Relaxed surfaces of Ca3Mg6Si3Ge2 (P63/m)

Miller indices refer to the conventional cell with roughly a = 7.3 Å, c = 13.1 Å. A slab's termination, or an adsorbate's site, needn't be the most stable one. Unless it was free, the lattice is the bulk crystal's, which may come from another functional.

A (11-21) slab (18 Ca, 12 Ge, 36 Mg and 18 Si atoms), relaxed in r2SCAN with the first 32 atoms held:
84
Lattice="12.7101 0 0 6.355 13.5757 0 0 0 25.8074" pbc="T T F"
Mg 6.923 9.9 11.043
Mg 2.582 3.108 11.058
Mg 5.787 3.059 11.232
Mg 10.128 9.851 11.217
Si 8.473 7.455 11.411
Ca 0.531 0.576 11.734
Ca 7.969 0.589 11.69
Mg 10.696 2.842 12.005
Ca 14.855 7.286 12.013
Si 12.71 9.441 11.969
Ge 16.947 9.584 12.009
Ca 4.21 0.34 12.575
Mg 8.369 4.784 12.583
Ge 8.473 11.618 12.58
Si 12.71 11.76 12.62
Ca 5.824 7.05 12.854
Ca 11.096 7.037 12.899
Si 10.592 0.171 13.177
Mg 13.278 4.567 13.356
Mg 15.292 11.35 13.371
Mg 3.773 4.518 13.531
Mg 5.787 11.301 13.546
Si 6.355 2.158 13.735
Ge 2.118 2.3 13.775
Mg 8.369 9.126 13.802
Ge 10.592 4.334 14.346
Mg 10.696 11.084 14.319
Si 6.355 4.476 14.386
Mg 8.937 2.116 14.59
Mg 13.278 8.909 14.575
Mg 16.483 8.86 14.75
Mg 12.142 2.067 14.765
Mg 13.209 10.601 7.721
Mg 16.283 10.66 7.782
Si 14.788 8.456 8.119
Ca 1.699 1.614 8.192
Ca 6.906 1.526 8.297
Ca 8.435 8.707 8.361
Mg 4.404 3.848 8.627
Ge 10.665 10.481 8.557
Si 6.097 10.593 8.584
Ge 14.778 12.629 8.936
Si 6.439 12.888 8.926
Ca 10.603 1.359 8.982
Mg 14.699 5.846 9.015
Ca 4.704 8.066 9.321
Ca 12.172 8.055 9.377
Mg 8.969 12.27 9.597
Si 4.319 1.255 9.653
Mg 7.014 5.534 9.817
Mg 12.103 12.303 9.947
Si 12.774 3.209 10.016
Mg 10.086 5.376 10.111
Ge 8.475 3.244 10.198
Mg 14.707 10.143 10.351
Mg 17.125 11.996 10.592
Ge 4.229 5.391 10.829
Si 12.681 5.463 10.801
Si 14.725 6.371 14.996
Ca 7.964 13.178 15.301
Ca 13.308 13.169 15.267
Mg 4.341 1.892 15.491
Ca 8.49 6.289 15.611
Si 6.295 8.39 15.629
Ge 10.624 8.575 15.619
Ge 14.875 10.62 16.177
Si 6.466 10.751 16.176
Mg 2.11 3.778 16.363
Ca 12.078 6.005 16.397
Ca 16.943 12.937 16.356
Ca 4.739 5.959 16.563
Mg 6.849 3.271 16.7
Si 10.621 12.696 16.731
Mg 9.023 10.428 16.821
Mg 12.181 10.47 16.937
Mg 14.821 8.083 17.119
Mg 10.328 3.023 17.238
Ge 8.452 1.244 17.25
Si 12.98 1.585 17.257
Mg 4.575 9.567 17.507
Ge 4.406 3.27 17.875
Mg 2.824 1.148 18.035
Mg 5.861 0.947 18.059
Si 12.72 3.684 18.078
